Relaxed structures: MgCd2Hg2Se5

A uniaxial stress strained MgCd2Hg2Se5 along [110]. Positive strain is tensile. Indices refer to the conventional cell of the ordered crystal (I-4m2). The atoms and the rest of the lattice relaxed, so that the only stress is the imposed one.

MgCd2Hg2Se5 (I-4m2), relaxed in optB86b-vdW (VASP):
{"group": "I-4m2", "cell": {"a": 4.348, "c": 30.512}, "sites": [["Cd", "4e", 0, 0, 0.4035], ["Hg", "4e", 0, 0, 0.1985], ["Mg", "2a", 0, 0, 0], ["Se", "2c", 0, 0.5, 0.25], ["Se", "4f", 0, 0.5, 0.0459], ["Se", "4f", 0, 0.5, 0.6468]]}

MgCd2Hg2Se5 (I-4m2), relaxed in HISS (our DFT code):
{"group": "I-4m2", "cell": {"a": 4.307, "c": 30.339}, "sites": [["Cd", "4e", 0, 0, 0.4025], ["Hg", "4e", 0, 0, 0.199], ["Mg", "2a", 0, 0, 0], ["Se", "2c", 0, 0.5, 0.25], ["Se", "4f", 0, 0.5, 0.0468], ["Se", "4f", 0, 0.5, 0.648]]}

MgCd2Hg2Se5 (I-4m2), relaxed in vdW-DF (SIESTA):
{"group": "I-4m2", "cell": {"a": 4.476, "c": 31.654}, "sites": [["Cd", "4e", 0, 0, 0.4043], ["Hg", "4e", 0, 0, 0.1979], ["Mg", "2a", 0, 0, 0], ["Se", "2c", 0, 0.5, 0.25], ["Se", "4f", 0, 0.5, 0.045], ["Se", "4f", 0, 0.5, 0.646]]}

MgCd2Hg2Se5 (I-4m2), -1.2% uniaxial strain along [110], relaxed in HSE06 (our DFT code):
{"group": "F222", "cell": {"a": 6.054, "b": 6.156, "c": 30.672}, "sites": [["Cd", "8g", 0, 0, 0.4028], ["Hg", "8g", 0, 0, 0.1988], ["Mg", "4a", 0, 0, 0], ["Se", "4c", 0.25, 0.25, 0.25], ["Se", "8h", 0.25, 0.25, 0.0465], ["Se", "8h", 0.25, 0.25, 0.6476]]}

MgCd2Hg2Se5 (I-4m2), -1.2% uniaxial strain along [110], relaxed in PBEsol (our DFT code):
{"group": "F222", "cell": {"a": 6.018, "b": 6.121, "c": 30.35}, "sites": [["Cd", "8g", 0, 0, 0.4027], ["Hg", "8g", 0, 0, 0.1988], ["Mg", "4a", 0, 0, 0], ["Se", "4c", 0.25, 0.25, 0.25], ["Se", "8h", 0.25, 0.25, 0.0469], ["Se", "8h", 0.25, 0.25, 0.6475]]}

MgCd2Hg2Se5 (I-4m2), -1.2% uniaxial strain along [110], relaxed in r2SCAN (our DFT code):
{"group": "F222", "cell": {"a": 6.054, "b": 6.157, "c": 30.628}, "sites": [["Cd", "8g", 0, 0, 0.4031], ["Hg", "8g", 0, 0, 0.1987], ["Mg", "4a", 0, 0, 0], ["Se", "4c", 0.25, 0.25, 0.25], ["Se", "8h", 0.25, 0.25, 0.0462], ["Se", "8h", 0.25, 0.25, 0.6472]]}

MgCd2Hg2Se5 (I-4m2), -1.2% uniaxial strain along [110], relaxed in HISS (our DFT code):
{"group": "F222", "cell": {"a": 6.018, "b": 6.12, "c": 30.496}, "sites": [["Cd", "8g", 0, 0, 0.4025], ["Hg", "8g", 0, 0, 0.199], ["Mg", "4a", 0, 0, 0], ["Se", "4c", 0.25, 0.25, 0.25], ["Se", "8h", 0.25, 0.25, 0.0468], ["Se", "8h", 0.25, 0.25, 0.648]]}

MgCd2Hg2Se5 (I-4m2), -1.2% uniaxial strain along [110], relaxed in vdW-DF (SIESTA):
{"group": "F222", "cell": {"a": 6.254, "b": 6.361, "c": 31.823}, "sites": [["Cd", "8g", 0, 0, 0.4043], ["Hg", "8g", 0, 0, 0.1979], ["Mg", "4a", 0, 0, 0], ["Se", "4c", 0.25, 0.25, 0.25], ["Se", "8h", 0.25, 0.25, 0.045], ["Se", "8h", 0.25, 0.25, 0.646]]}

MgCd2Hg2Se5 (I-4m2), -2.4% uniaxial strain along [110], relaxed in HSE06 (our DFT code):
{"group": "F222", "cell": {"a": 5.98, "b": 6.186, "c": 30.832}, "sites": [["Cd", "8g", 0, 0, 0.4028], ["Hg", "8g", 0, 0, 0.1989], ["Mg", "4a", 0, 0, 0], ["Se", "4c", 0.25, 0.25, 0.25], ["Se", "8h", 0.25, 0.25, 0.0465], ["Se", "8h", 0.25, 0.25, 0.6477]]}

MgCd2Hg2Se5 (I-4m2), -2.4% uniaxial strain along [110], relaxed in PBEsol (our DFT code):
{"group": "F222", "cell": {"a": 5.945, "b": 6.151, "c": 30.514}, "sites": [["Cd", "8g", 0, 0, 0.4026], ["Hg", "8g", 0, 0, 0.1988], ["Mg", "4a", 0, 0, 0], ["Se", "4c", 0.25, 0.25, 0.25], ["Se", "8h", 0.25, 0.25, 0.047], ["Se", "8h", 0.25, 0.25, 0.6475]]}

MgCd2Hg2Se5 (I-4m2), -2.4% uniaxial strain along [110], relaxed in r2SCAN (our DFT code):
{"group": "F222", "cell": {"a": 5.98, "b": 6.187, "c": 30.793}, "sites": [["Cd", "8g", 0, 0, 0.4031], ["Hg", "8g", 0, 0, 0.1987], ["Mg", "4a", 0, 0, 0], ["Se", "4c", 0.25, 0.25, 0.25], ["Se", "8h", 0.25, 0.25, 0.0463], ["Se", "8h", 0.25, 0.25, 0.6472]]}

MgCd2Hg2Se5 (I-4m2), -2.4% uniaxial strain along [110], relaxed in HISS (our DFT code):
{"group": "F222", "cell": {"a": 5.945, "b": 6.15, "c": 30.654}, "sites": [["Cd", "8g", 0, 0, 0.4025], ["Hg", "8g", 0, 0, 0.199], ["Mg", "4a", 0, 0, 0], ["Se", "4c", 0.25, 0.25, 0.25], ["Se", "8h", 0.25, 0.25, 0.0469], ["Se", "8h", 0.25, 0.25, 0.648]]}

MgCd2Hg2Se5 (I-4m2), -2.4% uniaxial strain along [110], relaxed in vdW-DF (SIESTA):
{"group": "F222", "cell": {"a": 6.178, "b": 6.391, "c": 31.993}, "sites": [["Cd", "8g", 0, 0, 0.4043], ["Hg", "8g", 0, 0, 0.1979], ["Mg", "4a", 0, 0, 0], ["Se", "4c", 0.25, 0.25, 0.25], ["Se", "8h", 0.25, 0.25, 0.0451], ["Se", "8h", 0.25, 0.25, 0.646]]}

MgCd2Hg2Se5 (I-4m2), -3.6% uniaxial strain along [110], relaxed in HSE06 (our DFT code):
{"group": "F222", "cell": {"a": 5.907, "b": 6.216, "c": 30.992}, "sites": [["Cd", "8g", 0, 0, 0.4028], ["Hg", "8g", 0, 0, 0.1989], ["Mg", "4a", 0, 0, 0], ["Se", "4c", 0.25, 0.25, 0.25], ["Se", "8h", 0.25, 0.25, 0.0465], ["Se", "8h", 0.25, 0.25, 0.6477]]}

MgCd2Hg2Se5 (I-4m2), -3.6% uniaxial strain along [110], relaxed in PBEsol (our DFT code):
{"group": "F222", "cell": {"a": 5.872, "b": 6.182, "c": 30.68}, "sites": [["Cd", "8g", 0, 0, 0.4026], ["Hg", "8g", 0, 0, 0.1988], ["Mg", "4a", 0, 0, 0], ["Se", "4c", 0.25, 0.25, 0.25], ["Se", "8h", 0.25, 0.25, 0.047], ["Se", "8h", 0.25, 0.25, 0.6476]]}

MgCd2Hg2Se5 (I-4m2), -3.6% uniaxial strain along [110], relaxed in r2SCAN (our DFT code):
{"group": "F222", "cell": {"a": 5.907, "b": 6.217, "c": 30.959}, "sites": [["Cd", "8g", 0, 0, 0.403], ["Hg", "8g", 0, 0, 0.1987], ["Mg", "4a", 0, 0, 0], ["Se", "4c", 0.25, 0.25, 0.25], ["Se", "8h", 0.25, 0.25, 0.0463], ["Se", "8h", 0.25, 0.25, 0.6472]]}

MgCd2Hg2Se5 (I-4m2), -3.6% uniaxial strain along [110], relaxed in optB86b-vdW (VASP):
{"group": "F222", "cell": {"a": 5.927, "b": 6.241, "c": 31.023}, "sites": [["Cd", "8g", 0, 0, 0.4034], ["Hg", "8g", 0, 0, 0.1985], ["Mg", "4a", 0, 0, 0], ["Se", "4c", 0.25, 0.25, 0.25], ["Se", "8h", 0.25, 0.25, 0.046], ["Se", "8h", 0.25, 0.25, 0.6468]]}

MgCd2Hg2Se5 (I-4m2), -3.6% uniaxial strain along [110], relaxed in HISS (our DFT code):
{"group": "F222", "cell": {"a": 5.872, "b": 6.18, "c": 30.813}, "sites": [["Cd", "8g", 0, 0, 0.4024], ["Hg", "8g", 0, 0, 0.199], ["Mg", "4a", 0, 0, 0], ["Se", "4c", 0.25, 0.25, 0.25], ["Se", "8h", 0.25, 0.25, 0.0469], ["Se", "8h", 0.25, 0.25, 0.648]]}

MgCd2Hg2Se5 (I-4m2), -3.6% uniaxial strain along [110], relaxed in vdW-DF (SIESTA):
{"group": "F222", "cell": {"a": 6.102, "b": 6.421, "c": 32.165}, "sites": [["Cd", "8g", 0, 0, 0.4043], ["Hg", "8g", 0, 0, 0.1979], ["Mg", "4a", 0, 0, 0], ["Se", "4c", 0.25, 0.25, 0.25], ["Se", "8h", 0.25, 0.25, 0.0451], ["Se", "8h", 0.25, 0.25, 0.6459]]}

MgCd2Hg2Se5 (I-4m2), -3.6% uniaxial strain along [110], other dimensions held, relaxed in HSE06 (our DFT code):
{"group": "F222", "cell": {"a": 5.907, "b": 6.127, "c": 30.514}, "sites": [["Cd", "8g", 0, 0, 0.403], ["Hg", "8g", 0, 0, 0.1988], ["Mg", "4a", 0, 0, 0], ["Se", "4c", 0.25, 0.25, 0.25], ["Se", "8h", 0.25, 0.25, 0.0463], ["Se", "8h", 0.25, 0.25, 0.6475]]}

MgCd2Hg2Se5 (I-4m2), -3.6% uniaxial strain along [110], other dimensions held, relaxed in PBEsol (our DFT code):
{"group": "F222", "cell": {"a": 5.872, "b": 6.091, "c": 30.187}, "sites": [["Cd", "8g", 0, 0, 0.4029], ["Hg", "8g", 0, 0, 0.1987], ["Mg", "4a", 0, 0, 0], ["Se", "4c", 0.25, 0.25, 0.25], ["Se", "8h", 0.25, 0.25, 0.0467], ["Se", "8h", 0.25, 0.25, 0.6474]]}

MgCd2Hg2Se5 (I-4m2), -3.6% uniaxial strain along [110], other dimensions held, relaxed in r2SCAN (our DFT code):
{"group": "F222", "cell": {"a": 5.907, "b": 6.127, "c": 30.463}, "sites": [["Cd", "8g", 0, 0, 0.4032], ["Hg", "8g", 0, 0, 0.1986], ["Mg", "4a", 0, 0, 0], ["Se", "4c", 0.25, 0.25, 0.25], ["Se", "8h", 0.25, 0.25, 0.0461], ["Se", "8h", 0.25, 0.25, 0.6471]]}

MgCd2Hg2Se5 (I-4m2), -3.6% uniaxial strain along [110], other dimensions held, relaxed in HISS (our DFT code):
{"group": "F222", "cell": {"a": 5.872, "b": 6.091, "c": 30.339}, "sites": [["Cd", "8g", 0, 0, 0.4027], ["Hg", "8g", 0, 0, 0.1989], ["Mg", "4a", 0, 0, 0], ["Se", "4c", 0.25, 0.25, 0.25], ["Se", "8h", 0.25, 0.25, 0.0466], ["Se", "8h", 0.25, 0.25, 0.6478]]}

MgCd2Hg2Se5 (I-4m2), -3.6% uniaxial strain along [110], other dimensions held, relaxed in vdW-DF (SIESTA):
{"group": "F222", "cell": {"a": 6.102, "b": 6.33, "c": 31.653}, "sites": [["Cd", "8g", 0, 0, 0.4044], ["Hg", "8g", 0, 0, 0.1979], ["Mg", "4a", 0, 0, 0], ["Se", "4c", 0.25, 0.25, 0.25], ["Se", "8h", 0.25, 0.25, 0.045], ["Se", "8h", 0.25, 0.25, 0.6459]]}
